Relaxed structures from a DFT study of these cases:
- Sn on Ga's site with added H near the interface of amorphous HfO2 on amorphous InGaZnO4
- Sn on Ga's site near the interface of amorphous HfO2 on amorphous InGaZnO4

They can include metastable forms and reference structures, such as a clean host or a free molecule. Learned potentials proposed many of the starting structures, and made any amorphous part.

A periodic cell (Ga19Hf40In20O160SnZn20, charge +1), relaxed in r2SCAN:
260
Lattice="11 0 0 0 11 0 0 0 26.3517" pbc="T T T"
O 7.881 1.048 0.062
O 6.061 8.407 0.104
In 1.733 9.324 0.229
O 4.394 5.71 0.437
O 5.194 0.096 0.471
Ga 0.888 4.348 0.715
O 3.446 8.275 0.669
In 9.541 2.172 0.879
O 10.399 5.611 0.896
Zn 5.24 2.033 0.985
O 0.221 7.975 1.123
O 7.638 9.782 1.538
Zn 6.994 7.511 1.582
O 7.197 5.44 1.676
In 4.854 9.573 1.819
In 1.897 1.054 1.896
In 9.708 9.566 1.854
O 0.755 10.305 1.853
O 0.769 2.854 1.985
O 1.858 5.373 1.993
Zn 7.268 0.602 2.062
O 3.671 2.169 2.197
Ga 9.008 5.524 2.236
In 3.646 6.616 2.188
O 8.795 7.465 2.312
O 6.615 2.431 2.362
Ga 0.663 6.779 2.474
O 9.237 3.678 2.64
O 9.252 0.887 2.651
Zn 6.183 4.229 2.849
O 5.372 7.752 2.777
O 3.217 10.457 2.832
Zn 2.961 3.791 2.893
O 1.999 7.832 3.143
O 5.861 10.863 3.416
O 4.524 4.906 3.472
Ga 1.634 9.627 3.57
Zn 4.251 0.954 3.701
O 10.474 5.944 3.651
Zn 8.142 2.464 3.815
In 0.116 3.858 3.783
O 10.331 9.309 3.93
O 1.235 0.631 4.088
O 7.684 5.985 4.525
In 9.129 7.616 4.513
In 10.197 0.398 4.577
O 2.01 4.001 4.591
In 5.81 7.163 4.729
Ga 6.842 10.377 4.862
O 3.701 6.842 4.983
O 7.287 8.646 5.019
O 6.809 3.258 5.051
O 8.178 0.673 5.238
O 10.228 2.643 5.195
O 3.764 1.733 5.394
O 2.072 9.451 5.444
In 3.663 4.816 5.545
Ga 7.289 4.81 5.887
In 2.027 0.653 6.066
Zn 5.449 2.184 6.052
Ga 3.014 8.035 6.144
O 5.66 5.598 6.323
O 5.996 0.095 6.371
O 9.921 7.544 6.475
O 10.964 10.764 6.489
Zn 0.395 8.821 6.728
O 4.75 8.5 6.782
Ga 10.663 3.074 6.931
Ga 7.749 1.012 7.071
O 0.095 4.786 7.422
O 8.362 4.912 7.391
O 1.828 7.465 7.419
Ga 4.865 10.181 7.489
O 1.021 1.936 7.615
O 3.292 4.495 7.57
Ga 9.785 6.117 7.576
O 9.212 2.185 7.749
O 6.479 2.283 7.705
Zn 5.563 6.964 7.714
O 3.136 10.775 7.711
Zn 1.758 5.628 8.066
O 8.439 10.634 8.097
In 10.401 0.417 8.417
O 7.204 7.259 8.684
O 0.574 9.558 8.834
In 7.853 3.484 8.922
O 5.708 10.476 9.114
Zn 2.059 2.265 9.159
Ga 4.218 4.536 9.234
In 7.643 9.156 9.231
Ga 2.334 10.01 9.209
O 4.531 6.43 9.261
O 10.262 6.701 9.324
Zn 5.551 1.52 9.42
O 3.95 2.691 9.562
O 3.603 8.871 9.925
O 6.118 4.449 9.996
O 2.388 5.39 10.079
Ga 10.915 8.342 10.077
O 2.285 0.424 10.348
O 7.254 1.948 10.26
O 10.182 0.934 10.393
Ga 3.139 7.101 10.522
O 9.072 3.976 10.58
In 6.352 6.546 10.552
O 9.296 9.053 10.614
Ga 9.65 5.707 10.774
O 1.394 2.754 10.943
Sn 4.93 9.93 11.046
O 1.412 7.905 11.073
O 6.538 8.745 11.051
In 8.419 0.663 11.367
O 5.142 0.854 11.419
Zn 0.718 0.608 11.57
In 3.392 1.935 11.618
Ga 1.696 4.434 11.627
O 8.2 6.45 11.61
Zn 6.771 3.303 11.705
O 0.019 5.25 11.905
O 4.549 6.79 11.86
O 3.483 3.991 12.151
In 9.888 3.245 12.464
O 0.287 9.94 12.548
In 8.61 8.459 12.575
O 4.249 9.443 12.834
O 7.968 2.176 12.877
Ga 4.478 5.28 12.893
Ga 1.066 8.32 12.969
O 7.959 10.494 12.971
O 6.188 4.54 13.107
O 10.799 1.546 13.17
O 2.644 1.018 13.327
O 10.399 7.493 13.377
O 2.025 6.699 13.453
O 1.157 3.909 13.579
Zn 5.532 8.252 13.568
Zn 7.769 5.776 13.7
O 7.231 7.612 13.831
O 9.399 4.612 13.98
Zn 10.359 10.717 13.982
Hf 0.231 5.727 14.144
Zn 3.245 10.345 14.211
Hf 1.432 2.131 14.483
Hf 7.417 0.962 14.6
O 4.287 5.558 14.718
O 1.86 8.873 14.734
O 5.653 2.263 15.041
Hf 2.988 7.146 15.287
O 4.699 8.253 15.342
O 8.986 10.884 15.33
Hf 5.672 4.239 15.398
O 0.681 0.32 15.514
O 8.419 2.349 15.711
O 7.351 5.189 15.65
O 6.1 10.835 15.718
O 2.881 2.641 15.841
O 1.65 5.66 15.827
O 0.073 2.793 15.917
O 10.198 6.011 15.915
O 3.355 10.756 16.095
Hf 9.189 4.261 16.198
Hf 4.539 1.285 16.526
Hf 9.987 1.159 16.563
Hf 1.292 9.736 16.743
Hf 5.849 9.06 16.808
O 7.513 8.043 16.928
O 2.391 7.861 17.14
O 10.799 8.256 17.132
O 5.38 4.267 17.324
Hf 1.774 3.358 17.493
Hf 0.595 6.409 17.456
O 10.888 4.334 17.651
O 10.48 10.605 17.802
O 5.086 7.41 17.907
O 5.859 1.47 18.035
O 8.304 4.621 17.954
Hf 9.037 8.748 18.143
Hf 6.749 6.114 18.154
O 9.332 1.981 18.291
O 3.476 2.282 18.262
O 2.237 10.258 18.368
O 5.102 9.924 18.543
O 7.952 10.399 18.541
O 2.114 5.149 18.556
O 1.032 1.978 18.656
Hf 3.543 8.498 19.025
Hf 5.221 3.216 19.156
O 8.117 7.184 19.206
Hf 9.829 3.777 19.306
O 10.587 6.13 19.319
Hf 9.677 0.416 19.639
Hf 2.564 0.843 19.687
O 5.84 5.29 19.692
O 1.665 7.771 19.692
Hf 6.316 0.254 19.756
O 9.984 8.96 19.966
O 6.846 2.499 20.164
O 4.563 1.275 20.372
Hf 1.387 5.767 20.383
O 8.634 4.775 20.539
O 0.518 0.175 20.612
O 3.002 9.926 20.619
O 0.425 4.032 20.719
O 4.269 7.594 20.66
O 9.694 2.2 20.756
O 4.165 3.83 20.788
O 8.117 0.164 20.914
Hf 9.262 6.681 20.921
Hf 0.796 9.127 21.045
O 2.273 1.998 21.382
O 5.991 9.926 21.449
Hf 4.678 5.717 21.591
Hf 7.535 3.537 21.739
O 0.165 7.022 21.752
Hf 0.383 2.233 21.87
O 7.91 7.827 21.857
O 2.554 5.931 21.99
Hf 4.127 2.334 22.321
O 6.521 5.205 22.28
Hf 4.187 9.225 22.258
Hf 7.906 9.776 22.392
O 2.085 8.686 22.604
O 10.082 9.552 22.567
O 4.032 0.225 22.839
O 6.162 2.416 22.875
O 8.967 5.646 22.864
O 5.096 7.387 23.093
O 4.159 4.289 23.209
O 8.713 2.898 23.258
O 0.616 0.814 23.45
O 0.41 3.397 23.516
Hf 1.538 6.962 23.456
Hf 7.257 6.724 23.56
O 8.521 0.117 24.011
O 7.269 8.759 24.117
O 3.267 2.121 24.295
Hf 9.701 4.417 24.344
Hf 10.405 10.419 24.37
O 3.964 9.266 24.51
O 6.126 0.3 24.566
Hf 7.313 1.989 24.578
O 0.102 6.019 24.604
O 2.96 6.338 24.706
Hf 4.129 0.241 24.866
O 5.899 5.835 24.88
O 0.616 8.627 24.884
Hf 1.208 2.067 24.999
Hf 4.014 4.348 25.176
O 8.492 6.342 25.27
Hf 4.588 7.418 25.311
O 8.257 3.592 25.622
O 5.582 3.062 25.719
Hf 7.278 10.022 25.788
O 10.797 0.813 25.919
O 10.758 3.353 25.923
Hf 10.162 7.273 25.869
O 9.308 9.253 25.91
O 2.274 3.688 26.013
O 2.386 0.388 26.113
Zn 6.883 4.841 26.225

A periodic cell (Ga19Hf40In20O160SnZn20, net moment 1 μB), relaxed in r2SCAN:
260
Lattice="11 0 0 0 11 0 0 0 26.3517" pbc="T T T"
O 7.875 1.047 0.051
O 6.055 8.396 0.096
In 1.728 9.312 0.23
O 4.38 5.705 0.427
O 5.181 0.087 0.459
Ga 0.868 4.343 0.711
O 3.442 8.266 0.663
In 9.533 2.165 0.887
O 10.37 5.593 0.874
Zn 5.235 2.027 0.991
O 0.22 7.957 1.116
O 7.62 9.784 1.529
Zn 6.98 7.5 1.585
O 7.181 5.429 1.687
In 4.848 9.569 1.817
O 0.746 10.295 1.838
In 1.881 1.047 1.897
In 9.695 9.569 1.852
O 0.748 2.846 1.973
O 1.843 5.37 1.98
Zn 7.266 0.601 2.068
O 3.657 2.162 2.185
Ga 8.996 5.519 2.23
In 3.644 6.602 2.195
O 6.622 2.426 2.347
O 8.79 7.466 2.289
Ga 0.662 6.778 2.477
O 9.26 0.857 2.632
O 9.226 3.667 2.637
O 5.364 7.752 2.776
O 3.205 10.451 2.82
Zn 2.954 3.781 2.895
Zn 6.196 4.215 2.91
O 1.997 7.831 3.135
O 5.845 10.863 3.405
O 4.507 4.902 3.455
O 10.46 5.941 3.635
Ga 1.622 9.623 3.569
Zn 4.233 0.946 3.7
Zn 8.145 2.459 3.835
In 0.106 3.854 3.782
O 10.335 9.302 3.919
O 1.224 0.627 4.075
O 7.672 6.001 4.514
In 9.123 7.618 4.508
In 10.19 0.39 4.579
O 1.997 4.007 4.583
In 5.799 7.191 4.745
Ga 6.83 10.394 4.857
O 6.773 3.298 5.006
O 3.688 6.839 4.974
O 7.291 8.667 5.001
O 8.161 0.704 5.215
O 10.21 2.639 5.189
O 3.746 1.738 5.381
O 2.065 9.45 5.437
In 3.662 4.812 5.544
Ga 7.279 4.828 5.881
Zn 5.426 2.206 6.048
In 2.015 0.655 6.066
Ga 3.005 8.033 6.141
O 5.655 5.617 6.323
O 5.985 0.109 6.362
O 9.919 7.548 6.467
O 10.957 10.767 6.487
Zn 0.388 8.826 6.739
O 4.751 8.504 6.761
Ga 10.652 3.078 6.928
Ga 7.741 1.025 7.066
O 0.092 4.793 7.402
O 8.358 4.918 7.378
O 1.825 7.471 7.422
Ga 4.861 10.185 7.482
O 1.009 1.94 7.614
O 3.286 4.497 7.572
Ga 9.781 6.122 7.571
O 9.202 2.194 7.749
O 6.471 2.304 7.685
Zn 5.561 6.977 7.723
O 3.129 10.775 7.705
Zn 1.752 5.63 8.063
O 8.436 10.634 8.069
In 10.39 0.426 8.424
O 7.206 7.265 8.69
O 0.567 9.562 8.838
In 7.84 3.503 8.92
O 5.697 10.484 9.111
Zn 2.05 2.265 9.159
Ga 4.209 4.538 9.237
In 7.646 9.168 9.239
Ga 2.33 10.011 9.205
O 4.526 6.436 9.266
O 10.272 6.694 9.32
Zn 5.538 1.522 9.399
O 3.941 2.686 9.561
O 3.598 8.87 9.924
O 6.102 4.452 10.011
O 2.386 5.385 10.084
Ga 10.918 8.336 10.079
O 7.232 1.963 10.249
O 2.28 0.419 10.356
O 10.152 0.937 10.409
Ga 3.136 7.102 10.525
O 9.091 3.972 10.561
In 6.353 6.549 10.552
O 9.299 9.038 10.629
Ga 9.658 5.702 10.77
O 1.384 2.743 10.951
Sn 4.923 9.935 11.046
O 1.412 7.901 11.085
O 6.535 8.747 11.068
In 8.358 0.627 11.341
O 5.154 0.858 11.439
Zn 0.697 0.606 11.564
In 3.389 1.923 11.616
Ga 1.693 4.425 11.627
O 8.203 6.429 11.62
Zn 6.72 3.273 11.708
O 0.02 5.244 11.914
O 4.548 6.788 11.876
O 3.482 3.982 12.147
In 9.854 3.218 12.438
In 8.605 8.44 12.582
O 0.304 9.948 12.568
O 4.235 9.438 12.834
O 7.939 2.154 12.872
Ga 4.471 5.27 12.894
Ga 1.063 8.319 12.976
O 8.017 10.486 13.01
O 6.176 4.518 13.123
O 10.793 1.552 13.19
O 2.655 1.019 13.341
O 10.401 7.487 13.389
O 2.022 6.697 13.467
Zn 5.513 8.22 13.539
O 1.178 3.911 13.588
Zn 7.766 5.758 13.683
O 7.216 7.593 13.833
O 9.399 4.591 13.977
Zn 10.312 10.72 13.963
Hf 0.23 5.713 14.136
Zn 3.236 10.338 14.21
Hf 1.427 2.129 14.474
Hf 7.421 0.955 14.607
O 4.277 5.544 14.724
O 1.856 8.865 14.751
O 5.655 2.256 15.052
Hf 2.982 7.133 15.292
O 4.695 8.236 15.333
Hf 5.671 4.232 15.393
O 8.981 10.878 15.364
O 0.679 0.316 15.523
O 7.349 5.184 15.647
O 8.428 2.347 15.709
O 6.096 10.829 15.721
O 2.881 2.63 15.846
O 1.647 5.644 15.838
O 0.084 2.795 15.927
O 10.195 6.005 15.911
O 3.36 10.74 16.099
Hf 9.184 4.258 16.19
Hf 4.53 1.279 16.525
Hf 9.997 1.157 16.569
Hf 1.285 9.731 16.737
Hf 5.833 9.054 16.795
O 7.5 8.043 16.926
O 2.382 7.852 17.148
O 10.789 8.253 17.13
O 5.381 4.269 17.326
Hf 1.765 3.356 17.484
Hf 0.584 6.405 17.452
O 10.878 4.333 17.656
O 10.473 10.6 17.812
O 8.296 4.617 17.95
O 5.074 7.405 17.905
O 5.85 1.467 18.037
Hf 6.737 6.109 18.149
Hf 9.027 8.748 18.139
O 9.322 1.975 18.295
O 3.468 2.283 18.265
O 2.231 10.256 18.365
O 5.095 9.918 18.54
O 7.943 10.397 18.547
O 1.023 1.973 18.648
O 2.105 5.146 18.558
Hf 3.532 8.496 19.021
Hf 5.214 3.215 19.154
O 8.108 7.182 19.201
Hf 9.814 3.771 19.302
O 10.576 6.134 19.317
Hf 9.664 0.411 19.642
Hf 2.553 0.842 19.683
O 5.828 5.292 19.691
O 1.655 7.771 19.696
Hf 6.304 0.249 19.754
O 9.971 8.96 19.966
O 6.838 2.501 20.164
O 4.553 1.27 20.371
Hf 1.374 5.765 20.38
O 8.618 4.772 20.53
O 0.509 0.172 20.61
O 2.991 9.925 20.618
O 0.411 4.032 20.715
O 4.257 7.591 20.658
O 9.682 2.197 20.759
O 4.156 3.827 20.785
O 8.103 0.164 20.917
Hf 9.25 6.676 20.916
Hf 0.785 9.126 21.044
O 2.263 1.998 21.378
O 5.98 9.919 21.446
Hf 4.667 5.715 21.589
Hf 7.53 3.535 21.741
O 0.151 7.02 21.751
Hf 0.372 2.234 21.871
O 7.902 7.821 21.855
O 2.542 5.928 21.986
Hf 4.118 2.33 22.319
O 6.508 5.2 22.276
Hf 4.176 9.221 22.256
Hf 7.897 9.771 22.392
O 2.074 8.684 22.602
O 10.073 9.548 22.562
O 4.021 0.221 22.836
O 6.152 2.415 22.871
O 8.951 5.629 22.854
O 5.085 7.38 23.088
O 4.146 4.286 23.205
O 8.705 2.889 23.261
O 0.604 0.81 23.444
O 0.399 3.395 23.513
Hf 1.523 6.959 23.455
Hf 7.245 6.717 23.559
O 8.511 0.109 24.006
O 7.256 8.755 24.111
O 3.256 2.118 24.29
Hf 9.682 4.417 24.35
Hf 10.394 10.413 24.371
O 3.957 9.261 24.504
O 6.115 0.299 24.558
Hf 7.301 1.988 24.579
O 0.088 6.016 24.598
O 2.947 6.334 24.698
Hf 4.117 0.237 24.865
O 5.89 5.829 24.878
O 0.605 8.622 24.881
Hf 1.194 2.06 24.996
Hf 3.995 4.342 25.173
O 8.483 6.341 25.254
Hf 4.579 7.411 25.311
O 8.231 3.6 25.616
O 5.564 3.056 25.717
Hf 7.264 10.02 25.785
O 10.786 0.804 25.912
O 10.739 3.339 25.915
Hf 10.149 7.269 25.87
O 9.297 9.249 25.906
O 2.252 3.687 26.001
O 2.373 0.383 26.102
Zn 6.843 4.823 26.245

A periodic cell (Ga19Hf40In20O160SnZn20, net moment 1 μB), relaxed in r2SCAN:
260
Lattice="11 0 0 0 11 0 0 0 26.3517" pbc="T T T"
O 7.872 1.056 0.055
O 6.045 8.402 0.113
In 1.72 9.319 0.234
O 4.373 5.705 0.426
O 5.176 0.09 0.466
Ga 0.86 4.346 0.709
O 3.432 8.268 0.666
In 9.532 2.165 0.887
O 10.365 5.599 0.86
Zn 5.23 2.032 0.996
O 0.207 7.96 1.128
O 7.617 9.794 1.537
Zn 6.952 7.491 1.601
O 7.165 5.429 1.69
In 4.84 9.572 1.826
O 0.738 10.296 1.849
In 1.877 1.05 1.898
In 9.685 9.559 1.859
O 0.734 2.841 1.963
O 1.825 5.365 1.998
Zn 7.259 0.608 2.084
O 3.649 2.169 2.195
Ga 8.989 5.522 2.202
In 3.633 6.594 2.186
O 8.763 7.462 2.302
O 6.609 2.43 2.355
Ga 0.654 6.786 2.495
O 9.219 3.678 2.611
O 9.245 0.878 2.652
O 5.333 7.75 2.799
O 3.2 10.46 2.829
Zn 2.955 3.787 2.916
Zn 6.19 4.216 2.931
O 2 7.83 3.148
O 5.838 10.864 3.418
O 4.501 4.907 3.48
O 10.44 5.943 3.634
Ga 1.623 9.626 3.572
Zn 4.232 0.96 3.709
Zn 8.162 2.468 3.835
In 0.092 3.858 3.761
O 10.304 9.295 3.927
O 1.213 0.625 4.083
In 9.08 7.609 4.516
In 10.178 0.38 4.584
O 1.973 3.975 4.599
O 7.613 5.995 4.556
In 5.746 7.153 4.766
Ga 6.81 10.375 4.874
O 6.786 3.28 5.013
O 3.645 6.776 5.04
O 7.244 8.642 5.014
O 8.159 0.663 5.242
O 10.165 2.655 5.162
O 3.749 1.755 5.4
O 2.049 9.445 5.441
In 3.626 4.743 5.6
Ga 7.247 4.808 5.919
In 2.008 0.653 6.067
Zn 5.455 2.179 6.054
Ga 2.97 8.02 6.152
O 5.967 0.101 6.377
O 5.599 5.542 6.395
O 9.903 7.553 6.464
O 10.946 10.776 6.504
Zn 0.356 8.84 6.749
O 4.72 8.498 6.756
Ga 10.647 3.102 6.888
Ga 7.769 1.01 7.08
O 0.088 4.806 7.415
O 8.352 4.931 7.396
O 1.793 7.488 7.447
Ga 4.814 10.185 7.476
O 1.024 1.979 7.562
Ga 9.774 6.138 7.583
O 9.234 2.196 7.74
O 6.516 2.303 7.686
O 3.185 4.352 7.668
Zn 5.542 6.993 7.734
O 3.084 10.777 7.728
Zn 1.732 5.673 8.132
O 8.44 10.662 8.152
In 10.424 0.47 8.443
O 7.17 7.31 8.709
Zn 2.214 2.723 8.839
In 7.894 3.488 8.933
O 0.56 9.602 8.879
O 5.632 10.483 9.109
Ga 4.378 4.475 9.222
Ga 2.344 9.935 9.221
O 4.536 6.333 9.257
O 10.257 6.733 9.333
In 7.555 9.216 9.297
Zn 5.653 1.463 9.407
O 4.072 2.637 9.504
O 3.64 8.727 9.796
O 6.19 4.431 10.033
O 2.299 5.409 10.083
Ga 10.885 8.379 10.115
O 7.344 1.907 10.246
O 10.272 0.93 10.442
O 9.157 3.963 10.537
Ga 3.119 7.057 10.525
In 6.352 6.577 10.57
O 2.643 0.045 10.654
O 1.542 2.665 10.744
O 9.253 9.085 10.662
Ga 9.684 5.701 10.773
Sn 4.729 9.986 11.034
O 1.405 7.934 11.083
O 6.415 8.797 11.093
In 8.463 0.561 11.346
O 5.262 0.866 11.496
In 3.46 1.904 11.533
Zn 0.845 0.586 11.565
Ga 1.697 4.337 11.569
O 8.217 6.428 11.61
Zn 6.701 3.168 11.721
O 0.039 5.189 11.905
O 4.544 6.756 11.866
O 3.529 3.974 12.029
In 9.823 3.203 12.438
In 8.62 8.418 12.619
O 0.329 9.962 12.579
O 4.145 9.391 12.827
O 7.965 2.113 12.876
Ga 4.475 5.231 12.878
Ga 1.085 8.333 12.975
O 6.18 4.471 13.109
O 8.139 10.474 13.055
O 10.852 1.578 13.158
O 2.7 1.059 13.313
O 10.426 7.463 13.357
O 1.271 3.907 13.533
O 2.037 6.712 13.467
Zn 5.491 8.215 13.466
Zn 7.757 5.731 13.652
O 7.187 7.567 13.806
Zn 10.313 10.758 13.947
O 9.42 4.589 13.963
Hf 0.271 5.693 14.106
Zn 3.222 10.358 14.198
Hf 1.475 2.138 14.458
Hf 7.461 0.954 14.63
O 4.276 5.521 14.701
O 1.852 8.865 14.767
O 5.694 2.255 15.069
Hf 2.997 7.134 15.286
O 4.714 8.219 15.306
Hf 5.678 4.23 15.392
O 9.024 10.899 15.403
O 0.717 0.335 15.524
O 7.362 5.178 15.615
O 8.472 2.361 15.708
O 6.126 10.826 15.721
O 2.924 2.642 15.838
O 1.673 5.625 15.833
O 0.126 2.829 15.897
O 10.228 6.012 15.88
O 3.393 10.737 16.086
Hf 9.198 4.28 16.173
Hf 4.551 1.279 16.524
Hf 10.051 1.188 16.581
Hf 1.287 9.73 16.73
Hf 5.829 9.05 16.771
O 7.506 8.059 16.92
O 2.387 7.848 17.144
O 10.791 8.257 17.129
O 5.404 4.288 17.329
Hf 0.594 6.407 17.436
Hf 1.783 3.372 17.461
O 10.884 4.339 17.647
O 10.484 10.608 17.82
O 8.306 4.644 17.934
O 5.073 7.407 17.897
O 5.862 1.474 18.041
Hf 9.032 8.763 18.136
Hf 6.734 6.119 18.155
O 9.331 1.992 18.296
O 3.479 2.297 18.262
O 2.249 10.257 18.353
O 5.107 9.92 18.53
O 1.034 1.961 18.591
O 2.111 5.155 18.552
O 7.957 10.412 18.562
Hf 3.537 8.504 19.014
Hf 5.221 3.223 19.154
O 8.105 7.199 19.198
Hf 9.814 3.796 19.295
O 10.581 6.138 19.307
Hf 9.656 0.43 19.64
Hf 2.554 0.849 19.669
O 5.829 5.305 19.698
O 1.659 7.782 19.695
Hf 6.305 0.251 19.753
O 9.973 8.941 19.97
O 6.843 2.515 20.167
O 4.556 1.276 20.368
Hf 1.377 5.775 20.37
O 8.615 4.793 20.522
O 0.505 0.182 20.598
O 2.991 9.935 20.614
O 0.419 4.035 20.701
O 4.259 7.601 20.656
O 9.681 2.216 20.757
O 4.16 3.833 20.783
O 8.103 0.175 20.927
Hf 9.252 6.699 20.907
Hf 0.785 9.134 21.039
O 2.261 2.003 21.366
O 5.979 9.925 21.447
Hf 4.667 5.723 21.588
Hf 7.539 3.549 21.741
O 0.153 7.025 21.747
Hf 0.372 2.245 21.867
O 7.902 7.831 21.861
O 2.542 5.934 21.981
Hf 4.119 2.336 22.314
O 6.506 5.207 22.28
Hf 4.173 9.229 22.253
Hf 7.892 9.781 22.397
O 2.072 8.692 22.601
O 10.069 9.556 22.564
O 4.02 0.229 22.836
O 8.948 5.631 22.848
O 6.154 2.425 22.87
O 5.08 7.387 23.088
O 4.143 4.291 23.203
O 8.71 2.893 23.261
O 0.599 0.818 23.442
Hf 1.524 6.964 23.447
O 0.402 3.405 23.509
Hf 7.245 6.724 23.559
O 8.507 0.116 24.011
O 7.244 8.764 24.118
O 3.251 2.126 24.289
Hf 9.678 4.428 24.348
Hf 10.391 10.42 24.372
O 3.957 9.269 24.505
O 6.111 0.308 24.564
Hf 7.303 1.995 24.576
O 0.089 6.025 24.592
O 2.946 6.34 24.697
Hf 4.114 0.245 24.866
O 5.889 5.84 24.882
O 0.604 8.631 24.884
Hf 1.189 2.067 24.992
Hf 3.987 4.346 25.168
O 8.487 6.355 25.247
Hf 4.577 7.419 25.308
O 8.219 3.614 25.607
O 5.555 3.064 25.722
Hf 7.258 10.027 25.793
O 10.786 0.807 25.913
O 10.731 3.343 25.909
Hf 10.15 7.277 25.864
O 9.292 9.255 25.909
O 2.245 3.696 26.001
O 2.371 0.388 26.107
Zn 6.819 4.814 26.251
